Relaxed surfaces of Ca2Cu9Ti8Ru4O36 (Immm)

Miller indices refer to the conventional cell with roughly a = 7.4 Å, b = 7.4 Å, c = 22.1 Å. A slab's termination, or an adsorbate's site, needn't be the most stable one. Unless it was free, the lattice is the bulk crystal's, which may come from another functional.

A (001) slab (2 Ca, 9 Cu, 36 O, 4 Ru and 8 Ti atoms, net moment 2.9 μB), relaxed in RPBE with the first 20 atoms held:
59
Lattice="7.4714 0 0 0 7.4941 0 0 0 24.961" pbc="T T F"
Ca 0 0 11.158
Cu 3.736 0 11.233
O 1.319 2.31 11.325
O 6.152 2.31 11.325
Cu 0 3.747 11.292
Cu 3.736 3.747 11.259
O 1.319 5.184 11.325
O 6.152 5.184 11.325
O 2.293 0 12.568
O 5.178 0 12.568
O 3.736 2.457 12.754
O 3.736 5.038 12.754
Ru 1.868 1.874 13.177
Ru 5.604 1.874 13.177
Ru 1.868 5.621 13.177
Ru 5.604 5.621 13.177
O 0 1.29 13.6
O 0 6.204 13.6
O 1.442 3.747 13.787
O 6.029 3.747 13.787
Cu 3.861 0 7.281
O 2.571 1.352 7.37
O 2.571 6.143 7.37
O 5.283 1.265 7.473
O 5.283 6.229 7.473
Cu 6.792 0 7.822
Cu 0.047 3.747 8.493
O 1.859 3.747 8.667
O 0.057 1.553 8.836
O 5.705 3.747 8.75
O 0.057 5.941 8.836
Ti 2.044 1.806 8.972
Ti 2.044 5.689 8.972
Ti 5.41 1.9 9.237
Ti 5.41 5.594 9.237
O 2.238 0 9.868
O 3.745 2.314 9.898
O 3.745 5.18 9.898
O 5.302 0 9.962
Cu 0.002 0 15.146
Cu 3.738 0 15.093
O 2.413 1.434 15.079
O 5.061 1.438 15.075
O 2.413 6.06 15.079
O 5.061 6.057 15.075
Cu 0.002 3.747 15.297
Ca 3.737 3.747 15.261
O 0.001 1.483 16.469
O 0.001 6.011 16.469
O 1.531 3.747 16.652
O 5.944 3.747 16.65
Ti 1.944 1.73 16.878
Ti 5.537 1.729 16.873
Ti 1.944 5.764 16.878
Ti 5.537 5.765 16.873
O 3.737 2.225 17.293
O 3.737 5.269 17.293
O 2.021 0 17.597
O 5.451 0 17.591

A (001) slab with O added as an adsorbate (2 Ca, 9 Cu, 37 O, 4 Ru and 8 Ti atoms, net moment 4.5 μB), relaxed in RPBE with the first 27 atoms held:
60
Lattice="7.4714 0 0 0 7.4941 0 0 0 24.961" pbc="T T F"
Cu 3.861 0 6.031
O 2.571 1.352 6.12
O 2.571 6.143 6.12
O 5.283 1.265 6.223
O 5.283 6.229 6.223
Cu 6.792 0 6.572
Cu 0.047 3.747 7.243
O 1.859 3.747 7.417
O 5.705 3.747 7.5
O 0.057 1.553 7.586
O 0.057 5.941 7.586
Ti 2.044 1.806 7.722
Ti 2.044 5.689 7.722
Ti 5.41 1.9 7.987
Ti 5.41 5.594 7.987
O 2.238 0 8.618
O 3.745 2.314 8.648
O 3.745 5.18 8.648
O 5.302 0 8.712
Ca 0 0 9.908
Cu 3.736 0 9.983
Cu 0 3.747 10.042
Cu 3.736 3.747 10.009
O 1.319 2.31 10.075
O 6.152 2.31 10.075
O 1.319 5.184 10.075
O 6.152 5.184 10.075
O 2.284 0.003 11.294
O 5.184 7.488 11.29
O 3.717 2.454 11.481
O 3.731 5.042 11.487
Ru 1.836 1.911 11.884
Ru 5.59 1.876 11.917
Ru 1.84 5.593 11.877
Ru 5.61 5.604 11.902
O 7.468 1.31 12.344
O 7.459 6.222 12.316
O 1.425 3.749 12.603
O 6.012 3.756 12.609
Cu 3.751 0.042 13.746
O 5.05 1.419 13.66
O 2.407 6.105 13.738
O 5.053 6.128 13.733
O 2.423 1.435 13.781
Cu 7.444 0.039 13.873
Ca 3.873 3.575 14.142
Cu 7.449 3.715 14.094
O 7.464 6.015 15.05
O 0.014 1.47 15.154
O 1.495 3.748 15.394
O 5.962 3.788 15.362
Ti 1.965 5.715 15.556
Ti 5.555 5.797 15.606
Ti 1.984 1.68 15.695
O 3.717 5.225 15.908
O 3.69 2.163 16.072
Ti 5.779 1.851 16.294
O 1.996 7.424 16.306
O 5.477 7.36 16.386
O 6.339 2.254 17.776

A (001) slab (2 Ca, 9 Cu, 36 O, 4 Ru and 8 Ti atoms, net moment 3.1 μB), relaxed in RPBE with the first 27 atoms held:
59
Lattice="7.4714 0 0 0 7.4941 0 0 0 24.961" pbc="T T F"
Cu 3.861 0 6.031
O 2.571 1.352 6.12
O 2.571 6.143 6.12
O 5.283 1.265 6.223
O 5.283 6.229 6.223
Cu 6.792 0 6.572
Cu 0.047 3.747 7.243
O 1.859 3.747 7.417
O 5.705 3.747 7.5
O 0.057 1.553 7.586
O 0.057 5.941 7.586
Ti 2.044 1.806 7.722
Ti 2.044 5.689 7.722
Ti 5.41 1.9 7.987
Ti 5.41 5.594 7.987
O 2.238 0 8.618
O 3.745 2.314 8.648
O 3.745 5.18 8.648
O 5.302 0 8.712
Ca 0 0 9.908
Cu 3.736 0 9.983
Cu 0 3.747 10.042
Cu 3.736 3.747 10.009
O 1.319 2.31 10.075
O 6.152 2.31 10.075
O 1.319 5.184 10.075
O 6.152 5.184 10.075
O 2.29 0 11.307
O 5.151 7.492 11.35
O 3.737 2.467 11.517
O 3.737 5.026 11.516
Ru 1.833 1.902 11.863
Ru 5.622 1.892 11.89
Ru 1.833 5.593 11.863
Ru 5.621 5.598 11.89
O 7.463 1.292 12.331
O 7.463 6.201 12.329
O 1.45 3.747 12.613
O 6.008 3.745 12.634
O 2.401 1.44 13.785
O 5.063 1.429 13.8
O 2.398 6.061 13.783
O 5.059 6.05 13.798
Cu 3.728 7.492 13.782
Cu 0 -0.001 13.882
Ca 3.734 3.741 13.954
Cu 7.466 3.746 14.092
O 7.459 1.488 15.186
O 7.468 6.008 15.182
O 1.52 3.74 15.425
O 5.946 3.757 15.447
Ti 1.956 1.743 15.592
Ti 5.537 1.702 15.604
Ti 5.524 5.741 15.597
Ti 1.941 5.779 15.592
O 3.728 2.221 16.009
O 3.729 5.272 16.007
O 2.013 7.493 16.311
O 5.45 7.49 16.324

A (001) slab with O2H added as an adsorbate (2 Ca, 9 Cu, 1 H, 38 O, 4 Ru and 8 Ti atoms, net moment 4 μB), relaxed in RPBE with the first 27 atoms held:
62
Lattice="7.4714 0 0 0 7.4941 0 0 0 24.961" pbc="T T F"
Cu 3.861 0 6.031
O 2.571 1.352 6.12
O 2.571 6.143 6.12
O 5.283 1.265 6.223
O 5.283 6.229 6.223
Cu 6.792 0 6.572
Cu 0.047 3.747 7.243
O 1.859 3.747 7.417
O 5.705 3.747 7.5
O 0.057 1.553 7.586
O 0.057 5.941 7.586
Ti 2.044 1.806 7.722
Ti 2.044 5.689 7.722
Ti 5.41 1.9 7.987
Ti 5.41 5.594 7.987
O 2.238 0 8.618
O 3.745 2.314 8.648
O 3.745 5.18 8.648
O 5.302 0 8.712
Ca 0 0 9.908
Cu 3.736 0 9.983
Cu 0 3.747 10.042
Cu 3.736 3.747 10.009
O 1.319 2.31 10.075
O 6.152 2.31 10.075
O 1.319 5.184 10.075
O 6.152 5.184 10.075
O 2.272 7.492 11.274
O 5.149 7.484 11.337
O 3.734 2.452 11.487
O 3.744 5.025 11.509
Ru 1.842 1.891 11.856
Ru 5.605 1.884 11.885
Ru 1.85 5.599 11.895
Ru 5.613 5.587 11.916
O 7.457 1.282 12.305
O 7.457 6.195 12.309
O 1.448 3.731 12.594
O 6.02 3.733 12.608
O 2.399 1.365 13.725
O 5.043 1.363 13.742
O 2.389 6.03 13.733
O 5.058 6.023 13.828
Cu 3.708 7.408 13.768
Cu 0.009 7.466 13.808
Cu 7.469 3.724 14.029
Ca 3.646 3.931 14.091
O 7.468 1.413 15.103
O 0.029 6.041 15.099
O 5.965 3.642 15.375
O 1.479 3.661 15.368
Ti 1.893 1.744 15.509
Ti 5.482 1.763 15.521
Ti 5.474 5.827 15.817
O 3.725 2.232 15.917
Ti 1.685 5.813 16.012
O 3.733 5.323 16.074
O 5.448 0.039 16.366
O 2.038 0.07 16.352
H 6.934 4.108 16.98
O 6.825 4.945 17.498
O 0.722 5.429 17.63

A (001) slab with O2H added as an adsorbate (2 Ca, 9 Cu, 1 H, 38 O, 4 Ru and 8 Ti atoms, net moment 5.9 μB), relaxed in RPBE with the first 32 atoms held:
62
Lattice="7.4714 0 0 0 7.4941 0 0 0 24.961" pbc="T T F"
O 2.021 0 6.114
O 5.451 0 6.12
O 3.737 2.225 6.418
O 3.737 5.269 6.418
Ti 1.944 1.73 6.832
Ti 5.537 1.729 6.838
Ti 1.944 5.764 6.832
Ti 5.537 5.765 6.838
O 1.531 3.747 7.059
O 5.944 3.747 7.061
O 0.001 1.483 7.242
O 0.001 6.011 7.242
Cu 0.002 3.747 8.414
Ca 3.737 3.747 8.45
Cu 0.002 0 8.565
Cu 3.738 0 8.618
O 2.413 1.434 8.632
O 5.061 1.438 8.636
O 2.413 6.06 8.632
O 5.061 6.057 8.636
O 1.442 3.747 9.924
O 6.029 3.747 9.924
O 0 1.29 10.111
O 0 6.204 10.111
Ru 1.868 1.874 10.534
Ru 5.604 1.874 10.534
Ru 1.868 5.621 10.534
Ru 5.604 5.621 10.534
O 3.736 2.457 10.956
O 3.736 5.038 10.956
O 2.293 0 11.143
O 5.178 0 11.143
O 1.298 2.318 12.277
O 6.166 2.325 12.283
Cu 0.001 3.747 12.259
O 1.305 5.172 12.277
O 6.174 5.174 12.277
Ca 7.466 7.49 12.537
Cu 3.751 3.751 12.587
Cu 3.731 7.491 12.573
O 2.02 0.005 13.92
O 3.785 5.269 13.948
O 5.464 0.008 13.969
O 3.746 2.236 13.964
Ti 2.011 1.775 14.779
Ti 5.427 1.806 14.802
O 7.457 5.626 14.838
Ti 2.053 5.693 14.768
Ti 5.464 5.728 14.824
O 7.45 1.877 14.852
O 1.795 3.735 14.924
O 5.656 3.763 15.041
Cu 7.464 3.753 15.016
O 2.434 6.08 16.402
O 2.319 1.345 16.451
O 5.113 1.345 16.5
O 5.227 6.241 16.536
Cu 3.687 7.49 16.602
Cu 6.33 0.055 17.49
H 1.414 1.328 17.878
O 1.024 1.409 18.808
O 7.397 0.571 18.875

A (001) slab with O2H added as an adsorbate (2 Ca, 9 Cu, 1 H, 38 O, 4 Ru and 8 Ti atoms, net moment 4.1 μB), relaxed in RPBE with the first 27 atoms held:
62
Lattice="7.4714 0 0 0 7.4941 0 0 0 24.961" pbc="T T F"
Cu 3.861 0 6.031
O 2.571 1.352 6.12
O 2.571 6.143 6.12
O 5.283 1.265 6.223
O 5.283 6.229 6.223
Cu 6.792 0 6.572
Cu 0.047 3.747 7.243
O 1.859 3.747 7.417
O 5.705 3.747 7.5
O 0.057 1.553 7.586
O 0.057 5.941 7.586
Ti 2.044 1.806 7.722
Ti 2.044 5.689 7.722
Ti 5.41 1.9 7.987
Ti 5.41 5.594 7.987
O 2.238 0 8.618
O 3.745 2.314 8.648
O 3.745 5.18 8.648
O 5.302 0 8.712
Ca 0 0 9.908
Cu 3.736 0 9.983
Cu 0 3.747 10.042
Cu 3.736 3.747 10.009
O 1.319 2.31 10.075
O 6.152 2.31 10.075
O 1.319 5.184 10.075
O 6.152 5.184 10.075
O 2.29 0.001 11.298
O 5.179 7.49 11.308
O 3.721 2.462 11.499
O 3.739 5.035 11.501
Ru 1.833 1.904 11.867
Ru 5.602 1.88 11.922
Ru 1.841 5.595 11.868
Ru 5.624 5.606 11.893
O -0.001 1.303 12.34
O 7.467 6.215 12.331
O 1.444 3.748 12.602
O 6.028 3.758 12.594
O 5.068 1.443 13.707
Cu 3.764 0.041 13.765
O 2.407 1.423 13.778
O 2.42 6.081 13.756
O 5.078 6.111 13.766
Cu 7.445 0.044 13.898
Ca 3.826 3.635 14.048
Cu 7.463 3.742 14.049
O 7.471 1.513 15.205
O 0 6.056 15.164
O 5.949 3.811 15.321
O 1.52 3.791 15.383
Ti 1.955 5.716 15.543
Ti 1.916 1.666 15.611
Ti 5.556 5.768 15.587
O 3.741 2.221 16.011
O 3.739 5.284 15.967
Ti 5.596 1.817 16.116
O 2.034 7.489 16.302
O 5.467 7.477 16.356
O 6.121 2.271 17.868
O 5.939 3.672 18.238
H 5.239 3.578 18.913

A (001) slab (2 Ca, 9 Cu, 36 O, 4 Ru and 8 Ti atoms, net moment 3 μB), relaxed in RPBE with the first 32 atoms held:
59
Lattice="7.4714 0 0 0 7.4941 0 0 0 24.961" pbc="T T F"
O 2.021 0 6.114
O 5.451 0 6.12
O 3.737 2.225 6.418
O 3.737 5.269 6.418
Ti 1.944 1.73 6.832
Ti 5.537 1.729 6.838
Ti 1.944 5.764 6.832
Ti 5.537 5.765 6.838
O 1.531 3.747 7.059
O 5.944 3.747 7.061
O 0.001 1.483 7.242
O 0.001 6.011 7.242
Cu 0.002 3.747 8.414
Ca 3.737 3.747 8.45
Cu 0.002 0 8.565
Cu 3.738 0 8.618
O 2.413 1.434 8.632
O 5.061 1.438 8.636
O 2.413 6.06 8.632
O 5.061 6.057 8.636
O 1.442 3.747 9.924
O 6.029 3.747 9.924
O 0 1.29 10.111
O 0 6.204 10.111
Ru 1.868 1.874 10.534
Ru 5.604 1.874 10.534
Ru 1.868 5.621 10.534
Ru 5.604 5.621 10.534
O 3.736 2.457 10.956
O 3.736 5.038 10.956
O 2.293 0 11.143
O 5.178 0 11.143
O 1.314 2.33 12.289
Cu 0.012 3.747 12.327
O 1.314 5.164 12.289
O 6.172 2.312 12.372
O 6.172 5.182 12.372
Cu 3.746 -0.001 12.497
Cu 3.687 3.747 12.471
Ca 0.133 0.002 12.605
O 5.336 0 13.732
O 3.746 2.304 13.826
O 3.746 5.189 13.827
O 2.276 7.493 13.878
Ti 5.434 1.905 14.427
Ti 5.435 5.591 14.427
Ti 2.083 1.8 14.825
Ti 2.083 5.694 14.823
O 0.109 1.527 14.85
O 5.742 3.748 14.902
O 0.108 5.968 14.851
O 1.891 3.746 15.069
Cu 0.076 3.748 15.196
Cu 6.796 0 15.853
O 5.336 1.284 16.206
O 5.336 6.208 16.206
O 2.605 1.352 16.415
O 2.605 6.137 16.415
Cu 3.922 7.492 16.462
